Relaxed structures from a DFT study of gaseous Lu(OH); name: hydroxolutetium

They can include metastable forms and fragments. An ion may have rearranged or come apart. Learned potentials proposed many of the starting structures.

The neutral form of Lu(OH) (1 H, 1 Lu and 1 O atoms, singlet), relaxed in ωB97X-D3(BJ):
3
pbc="F F F"
Lu 0.289 -1.066 1.166
O -0.06 0.217 -0.236
H -0.229 0.849 -0.93

The cation of Lu(OH) (1 H, 1 Lu and 1 O atoms, charge +1, doublet), relaxed in ωB97X-D3(BJ):
3
pbc="F F F"
Lu 0.263 -1.049 -1.132
O -0.052 0.204 0.219
H -0.211 0.845 0.914
